Relaxed structures: Pm-3n Mo3Ga(110) on I4/mcm Ta5Ge3(110)

2 cells of Mo3Ga(110) on 2 of Ta5Ge3(110), with [001] along [001]; the film is strained by +4.2% and +2.1% in the plane and −2.0% along its normal. The learned potential PET-MAD placed the film on the substrate, for up to three pairs of terminations. DFT then relaxed up to 6 Å on each side of the interface, with the rest of the substrate held and the rest of the film rigid, and the same atoms of each slab alone.

The interface (16 Ga, 24 Ge, 48 Mo and 40 Ta atoms), relaxed in r2SCAN+rVV10:
128
Lattice="5.142 0 0 0 14.2526 0 0 0 40.96" pbc="T T F"
Ge 3.856 7.122 6.817
Ge 1.285 14.249 6.817
Ta 0.009 2.112 7.84
Ge 2.581 3.562 7.795
Ta 0.001 5.012 7.845
Ta 2.58 9.238 7.84
Ge 0.01 10.688 7.795
Ta 2.572 12.139 7.845
Ta 2.672 1.049 8.84
Ta 2.482 6.075 8.838
Ta 0.101 8.175 8.84
Ta 5.053 13.202 8.838
Ta 1.29 3.572 10.24
Ta 3.855 3.551 10.246
Ta 1.284 10.678 10.246
Ta 3.861 10.698 10.24
Ge 0.025 1.183 10.285
Ge 5.112 5.943 10.286
Ge 2.596 8.31 10.285
Ge 2.541 13.07 10.286
Ta 2.575 1.065 11.7
Ta 2.568 6.062 11.7
Ta 0.004 8.191 11.7
Ta 5.139 13.188 11.7
Ge 2.571 3.563 12.638
Ge 0 10.69 12.638
Ta 0 2.123 12.768
Ta 0 5.003 12.768
Ta 2.571 9.249 12.768
Ta 2.571 12.13 12.768
Ge 1.286 0 13.826
Ge 3.857 0 13.826
Ge 1.286 7.126 13.826
Ge 3.857 7.126 13.826
Ta 2.571 2.123 14.884
Ta 2.571 5.003 14.884
Ta 0 9.249 14.884
Ta 0 12.13 14.884
Ge 0 3.563 15.014
Ge 2.571 10.69 15.014
Ta 5.125 1.054 15.968
Ta 0.019 6.074 15.952
Ta 2.588 8.18 15.969
Ta 2.553 13.2 15.952
Ge 2.513 1.186 17.407
Ta 1.302 3.591 17.364
Ta 3.88 3.555 17.359
Ge 2.632 5.919 17.423
Ge 0.054 8.313 17.407
Ta 1.267 10.716 17.365
Ta 3.832 10.683 17.36
Ge 5.083 13.046 17.421
Ta 4.989 0.998 18.834
Ta 2.721 8.124 18.836
Ta 0.143 6.116 18.931
Ta 2.426 13.243 18.931
Ge 5.102 3.469 19.729
Ge 2.61 10.595 19.729
Ta 2.554 2.215 19.859
Ta 0.017 9.344 19.859
Ta 2.891 5.09 19.976
Ta 4.82 12.22 19.974
Ge 1.106 0.304 20.961
Ge 1.46 7.43 20.962
Mo 4.04 7.102 21.48
Mo 3.668 14.229 21.482
Mo 0.875 4.898 21.606
Mo 1.693 12.025 21.606
Mo 5.016 2.413 22.287
Mo 2.692 9.539 22.287
Mo 2.501 2.433 22.526
Mo 0.064 9.558 22.526
Mo 3.746 5.094 23.17
Mo 3.961 12.22 23.169
Mo 1.233 6.795 23.388
Mo 1.332 13.922 23.388
Ga 3.876 0.611 24.124
Ga 3.831 7.737 24.123
Ga 1.195 4.174 24.163
Ga 1.37 11.3 24.162
Mo 3.809 3.311 24.935
Mo 3.897 10.437 24.935
Mo 1.259 1.542 24.97
Mo 1.307 8.669 24.97
Mo 2.555 5.964 25.826
Mo 5.116 5.982 25.822
Mo 0.01 13.09 25.825
Mo 2.592 13.107 25.823
Mo 3.851 1.536 26.678
Mo 1.277 3.297 26.698
Mo 3.855 8.663 26.678
Mo 1.29 10.424 26.698
Ga 1.281 0.633 27.525
Ga 3.855 4.197 27.526
Ga 1.281 7.76 27.525
Ga 3.855 11.324 27.526
Mo 1.283 5.091 28.367
Mo 3.853 6.866 28.372
Mo 1.283 12.218 28.367
Mo 3.853 13.993 28.372
Mo 2.568 2.416 29.235
Mo 5.139 2.415 29.235
Mo 2.568 9.542 29.235
Mo 5.139 9.541 29.235
Mo 3.855 5.101 30.099
Mo 1.286 6.858 30.098
Mo 3.855 12.227 30.099
Mo 1.286 13.984 30.098
Ga 3.859 0.622 30.921
Ga 1.286 4.21 30.918
Ga 3.859 7.749 30.921
Ga 1.286 11.336 30.918
Mo 1.287 1.62 31.783
Mo 3.859 3.213 31.787
Mo 1.287 8.746 31.783
Mo 3.859 10.339 31.787
Mo 0.003 5.98 32.58
Mo 2.569 5.98 32.58
Mo 0.003 13.107 32.58
Mo 2.569 13.106 32.58
Mo 3.859 1.425 33.464
Mo 1.279 3.41 33.458
Mo 3.859 8.552 33.464
Mo 1.279 10.537 33.458
Ga 1.289 0.666 34.217
Ga 3.854 4.17 34.218
Ga 1.289 7.792 34.217
Ga 3.854 11.296 34.218

The strained slab of Pm-3n Mo3Ga(110) alone (16 Ga and 48 Mo atoms), relaxed in r2SCAN+rVV10:
64
Lattice="5.142 0 0 0 14.2526 0 0 0 25.6" pbc="T T F"
Mo 4.188 0.093 6.519
Mo 1.603 4.809 6.521
Mo 4.184 7.219 6.52
Mo 1.594 11.937 6.522
Mo 5.133 2.446 7.404
Mo 2.564 2.458 7.403
Mo 2.564 9.583 7.403
Mo 5.132 9.573 7.404
Mo 3.825 5.193 7.918
Mo 1.252 6.831 7.917
Mo 3.825 12.318 7.917
Mo 1.252 13.956 7.918
Ga 3.83 0.636 9.016
Ga 1.262 4.263 9.019
Ga 3.831 7.764 9.017
Ga 1.262 11.389 9.02
Mo 1.272 1.522 9.771
Mo 3.843 3.377 9.771
Mo 1.272 8.649 9.772
Mo 3.844 10.504 9.771
Mo 0.003 6.005 10.663
Mo 2.575 6.022 10.664
Mo 0.003 13.131 10.662
Mo 2.575 13.149 10.665
Mo 3.86 1.588 11.512
Mo 1.29 3.311 11.513
Mo 3.86 8.714 11.513
Mo 1.29 10.437 11.513
Ga 1.282 0.668 12.346
Ga 3.857 4.232 12.348
Ga 1.282 7.794 12.346
Ga 3.857 11.358 12.348
Mo 1.285 5.126 13.188
Mo 3.854 6.901 13.194
Mo 1.285 12.252 13.188
Mo 3.854 14.027 13.194
Mo 5.14 2.45 14.056
Mo 2.57 2.45 14.056
Mo 2.57 9.577 14.056
Mo 5.14 9.576 14.056
Mo 3.857 5.135 14.92
Mo 1.287 6.893 14.919
Mo 3.857 12.262 14.92
Mo 1.287 14.019 14.919
Ga 3.86 0.657 15.743
Ga 1.288 4.245 15.739
Ga 3.86 7.783 15.743
Ga 1.288 11.371 15.739
Mo 1.288 1.655 16.604
Mo 3.861 3.247 16.608
Mo 1.288 8.781 16.604
Mo 3.861 10.374 16.608
Mo 0.004 6.015 17.402
Mo 2.57 6.014 17.401
Mo 0.004 13.141 17.402
Mo 2.57 13.141 17.401
Mo 3.861 1.46 18.285
Mo 1.28 3.445 18.279
Mo 3.861 8.587 18.285
Mo 1.28 10.571 18.279
Ga 1.29 0.701 19.039
Ga 3.855 4.205 19.039
Ga 1.29 7.827 19.039
Ga 3.855 11.331 19.039

The interface (16 Ga, 24 Ge, 48 Mo and 40 Ta atoms), relaxed in r2SCAN+rVV10:
128
Lattice="5.142 0 0 0 14.2526 0 0 0 40.32" pbc="T T F"
Ge 1.289 0 6.556
Ge 3.861 0.001 6.557
Ge 1.29 7.127 6.557
Ge 3.86 7.126 6.556
Ta 0.005 2.115 7.662
Ge 2.578 3.561 7.684
Ta 0.006 5.01 7.665
Ta 2.576 9.242 7.662
Ge 0.007 10.687 7.684
Ta 2.578 12.136 7.665
Ta 2.574 1.079 8.741
Ta 2.577 6.042 8.739
Ta 0.003 8.205 8.741
Ta 0.006 13.169 8.739
Ge 5.135 1.186 10.136
Ta 1.29 3.561 10.134
Ta 3.849 3.564 10.136
Ge 5.138 5.941 10.138
Ge 2.564 8.312 10.136
Ta 1.278 10.69 10.136
Ta 3.861 10.687 10.134
Ge 2.567 13.068 10.138
Ta 2.57 1.058 11.589
Ta 2.572 6.069 11.588
Ta 5.141 8.185 11.589
Ta 0.001 13.195 11.588
Ge 2.571 3.563 12.516
Ge 0 10.69 12.516
Ta 0 2.123 12.646
Ta 0 5.003 12.646
Ta 2.571 9.249 12.646
Ta 2.571 12.13 12.646
Ge 1.286 0 13.704
Ge 3.857 0 13.704
Ge 1.286 7.126 13.704
Ge 3.857 7.126 13.704
Ta 2.567 5.005 14.734
Ta 5.138 9.247 14.734
Ta 2.568 2.109 14.773
Ta 5.138 12.143 14.775
Ge 5.137 3.55 14.896
Ge 2.565 10.701 14.897
Ta 5.137 6.071 15.812
Ta 2.566 8.18 15.812
Ta 5.139 1.043 15.855
Ta 2.567 13.205 15.856
Ge 2.568 1.203 17.312
Ta 1.276 3.547 17.279
Ta 3.855 3.552 17.282
Ge 2.556 5.855 17.256
Ge 5.126 8.393 17.255
Ta 1.283 10.698 17.284
Ta 3.845 10.701 17.281
Ge 5.136 13.043 17.317
Ta 5.125 6.149 18.585
Ta 2.552 8.1 18.577
Ta 5.134 1.012 18.765
Ta 2.562 13.238 18.773
Ge 0.001 3.634 19.72
Ge 2.569 10.61 19.724
Ta 2.568 2.229 19.82
Ta 5.14 12.018 19.831
Ta 2.569 5.156 19.869
Ta 5.139 9.087 19.867
Mo 1.291 0.012 20.965
Mo 3.861 14.25 20.963
Mo 0.021 6.07 21.109
Mo 2.593 8.145 21.1
Mo 1.329 3.555 22.033
Mo 3.839 3.552 22.038
Mo 1.266 10.65 22.045
Mo 3.897 10.655 22.037
Mo 2.594 6.214 22.757
Mo 0.022 7.999 22.758
Mo 0.013 0.84 23.038
Mo 2.582 13.376 23.032
Ga 2.581 1.758 23.625
Ga 0.009 12.451 23.629
Ga 0.017 5.349 23.69
Ga 2.588 8.859 23.691
Mo 2.585 4.423 24.518
Mo 0.013 9.787 24.519
Mo 0.011 2.691 24.556
Mo 2.58 11.522 24.551
Mo 1.3 7.105 25.372
Mo 3.871 7.104 25.371
Mo 1.3 14.232 25.402
Mo 3.87 14.231 25.403
Mo 2.586 2.675 26.253
Mo 0.015 4.431 26.269
Mo 2.584 9.782 26.27
Mo 0.015 11.536 26.253
Ga 0.014 1.76 27.096
Ga 2.588 5.324 27.098
Ga 0.014 8.886 27.096
Ga 2.588 12.45 27.098
Mo 2.586 0.867 27.944
Mo 0.016 6.218 27.939
Mo 2.586 7.993 27.944
Mo 0.016 13.344 27.939
Mo 1.301 3.542 28.807
Mo 3.872 3.542 28.807
Mo 1.301 10.669 28.807
Mo 3.872 10.668 28.807
Mo 0.018 0.858 29.669
Mo 2.588 6.227 29.671
Mo 0.018 7.985 29.669
Mo 2.588 13.354 29.671
Ga 2.591 1.749 30.493
Ga 0.019 5.337 30.489
Ga 2.591 8.875 30.493
Ga 0.019 12.463 30.489
Mo 0.019 2.747 31.355
Mo 2.592 4.339 31.358
Mo 0.019 9.873 31.355
Mo 2.592 11.466 31.358
Mo 1.301 7.106 32.152
Mo 3.877 7.107 32.152
Mo 1.301 14.233 32.152
Mo 3.877 14.233 32.152
Mo 2.592 2.552 33.035
Mo 0.011 4.537 33.029
Mo 2.592 9.678 33.035
Mo 0.011 11.663 33.029
Ga 0.021 1.793 33.789
Ga 2.586 5.297 33.79
Ga 0.021 8.919 33.789
Ga 2.586 12.423 33.79

The interface (16 Ga, 24 Ge, 48 Mo and 40 Ta atoms), relaxed in r2SCAN+rVV10:
128
Lattice="5.142 0 0 0 14.2526 0 0 0 40.96" pbc="T T F"
Ge 1.289 0 6.729
Ge 3.861 0.001 6.73
Ge 1.29 7.127 6.73
Ge 3.86 7.126 6.729
Ta 0.005 2.115 7.835
Ta 0.006 5.01 7.838
Ta 2.576 9.242 7.835
Ta 2.578 12.136 7.838
Ge 2.578 3.561 7.858
Ge 0.007 10.687 7.858
Ta 2.574 1.079 8.914
Ta 2.577 6.042 8.912
Ta 0.003 8.205 8.914
Ta 0.006 13.169 8.912
Ge 5.135 1.186 10.309
Ta 1.29 3.561 10.308
Ta 3.849 3.564 10.31
Ge 5.138 5.941 10.312
Ge 2.564 8.312 10.309
Ta 1.278 10.69 10.31
Ta 3.861 10.687 10.308
Ge 2.567 13.068 10.312
Ta 2.57 1.058 11.763
Ta 2.572 6.069 11.762
Ta 5.141 8.185 11.763
Ta 0.001 13.195 11.762
Ge 2.571 3.563 12.689
Ge 0 10.69 12.689
Ta 0 2.123 12.819
Ta 0 5.003 12.819
Ta 2.571 9.249 12.819
Ta 2.571 12.13 12.819
Ge 1.286 0 13.878
Ge 3.857 0 13.878
Ge 1.286 7.126 13.878
Ge 3.857 7.126 13.878
Ta 2.554 2.112 14.94
Ta 2.578 5.011 14.94
Ta 0.016 9.238 14.941
Ta 5.134 12.137 14.94
Ge 5.127 3.568 15.046
Ge 2.584 10.695 15.046
Ta 5.117 1.059 16.006
Ta 0.021 6.078 16.023
Ta 2.596 8.186 16.006
Ta 2.548 13.205 16.022
Ta 3.834 3.541 17.406
Ta 1.255 3.584 17.406
Ta 1.313 10.71 17.405
Ta 3.876 10.667 17.408
Ge 2.498 1.224 17.484
Ge 2.632 5.948 17.46
Ge 0.07 8.35 17.485
Ge 5.078 13.074 17.459
Ta 0.146 6.131 18.856
Ta 2.42 13.258 18.854
Ta 4.986 1.015 18.99
Ta 2.722 8.142 18.99
Ge 0.025 3.673 19.776
Ge 2.541 10.8 19.777
Ta 2.579 4.925 19.907
Ta 5.129 12.052 19.905
Ta 2.234 2.041 20.048
Ta 0.331 9.168 20.049
Ga 4.057 6.827 21.008
Ga 3.65 13.952 21.007
Mo 1.067 0.009 21.524
Mo 1.498 7.135 21.524
Mo 4.285 2.217 21.652
Mo 3.42 9.344 21.652
Mo 0.137 4.729 22.321
Mo 2.426 11.855 22.322
Mo 2.65 4.704 22.567
Mo 5.056 11.83 22.566
Mo 1.405 2.023 23.212
Mo 1.158 9.149 23.212
Mo 3.92 0.353 23.436
Mo 3.786 7.479 23.437
Ga 3.954 2.966 24.197
Ga 1.254 6.52 24.167
Ga 3.751 10.093 24.197
Ga 1.309 13.646 24.167
Mo 1.331 3.822 24.973
Mo 3.878 5.601 25.009
Mo 1.232 10.948 24.973
Mo 3.827 12.727 25.009
Mo 0.022 1.157 25.867
Mo 2.584 1.173 25.874
Mo 2.541 8.283 25.867
Mo 5.121 8.3 25.873
Mo 3.851 3.837 26.726
Mo 1.284 5.605 26.725
Mo 3.851 10.963 26.726
Mo 1.284 12.731 26.725
Ga 1.28 2.94 27.571
Ga 3.854 6.504 27.572
Ga 1.28 10.066 27.571
Ga 3.854 13.63 27.572
Mo 1.282 0.271 28.413
Mo 3.852 2.046 28.418
Mo 1.282 7.398 28.413
Mo 3.852 9.173 28.418
Mo 2.569 4.731 29.266
Mo 5.133 4.731 29.265
Mo 2.569 11.857 29.266
Mo 5.133 11.858 29.265
Mo 1.283 2.032 30.123
Mo 1.283 9.158 30.123
Mo 3.852 0.261 30.166
Mo 3.852 7.387 30.166
Ga 3.856 2.962 30.93
Ga 3.856 10.088 30.93
Ga 1.281 6.521 30.953
Ga 1.281 13.647 30.953
Mo 1.283 3.931 31.824
Mo 1.283 11.057 31.824
Mo 3.851 5.554 31.98
Mo 3.851 12.68 31.98
Mo 0.025 1.215 32.578
Mo 2.538 1.218 32.573
Mo 0.025 8.341 32.578
Mo 2.538 8.344 32.573
Mo 1.289 5.644 33.422
Mo 1.289 12.77 33.422
Mo 3.856 3.62 33.465
Mo 3.856 10.746 33.465
Ga 1.286 2.978 34.303
Ga 1.286 10.105 34.303

The strained slab of Pm-3n Mo3Ga(110) alone (16 Ga and 48 Mo atoms), relaxed in r2SCAN+rVV10:
64
Lattice="5.142 0 0 0 14.2526 0 0 0 26.88" pbc="T T F"
Ga 3.804 6.596 6.731
Ga 3.906 13.718 6.737
Mo 1.341 0.061 7.535
Mo 1.234 7.216 7.53
Mo 3.566 2.119 7.566
Mo 3.876 9.223 7.567
Mo 2.601 4.819 8.434
Mo 5.093 4.842 8.431
Mo 5.104 11.925 8.437
Mo 2.601 11.962 8.434
Mo 1.315 2.046 9.015
Mo 1.28 9.183 9.001
Mo 3.824 0.39 9.206
Mo 3.864 7.513 9.21
Ga 3.879 2.98 10.049
Ga 1.289 6.58 10.08
Ga 3.841 10.103 10.055
Ga 1.262 13.7 10.083
Mo 1.284 3.846 10.854
Mo 3.86 5.634 10.89
Mo 1.275 10.966 10.851
Mo 3.848 12.761 10.886
Mo 2.562 1.189 11.747
Mo 5.135 8.321 11.749
Mo 5.13 1.197 11.754
Mo 2.567 8.319 11.756
Mo 3.847 3.862 12.596
Mo 1.28 5.63 12.595
Mo 3.847 10.989 12.596
Mo 1.28 12.756 12.595
Ga 1.276 2.965 13.441
Ga 3.85 6.529 13.443
Ga 1.276 10.091 13.441
Ga 3.85 13.655 13.443
Mo 1.278 0.296 14.284
Mo 3.848 2.072 14.289
Mo 1.278 7.423 14.284
Mo 3.848 9.198 14.289
Mo 2.566 4.756 15.136
Mo 5.13 4.756 15.135
Mo 2.566 11.883 15.136
Mo 5.13 11.883 15.135
Mo 3.848 0.286 16.037
Mo 1.279 2.057 15.994
Mo 3.848 7.412 16.037
Mo 1.279 9.183 15.994
Ga 3.852 2.987 16.8
Ga 1.277 6.546 16.824
Ga 3.852 10.113 16.8
Ga 1.277 13.672 16.824
Mo 1.279 3.956 17.695
Mo 1.279 11.082 17.695
Mo 3.847 5.579 17.85
Mo 3.847 12.705 17.85
Mo 0.021 1.24 18.449
Mo 2.535 1.243 18.444
Mo 0.021 8.366 18.449
Mo 2.535 8.369 18.444
Mo 3.852 3.645 19.336
Mo 1.285 5.669 19.292
Mo 3.852 10.772 19.336
Mo 1.285 12.795 19.292
Ga 1.282 3.003 20.174
Ga 1.282 10.13 20.174
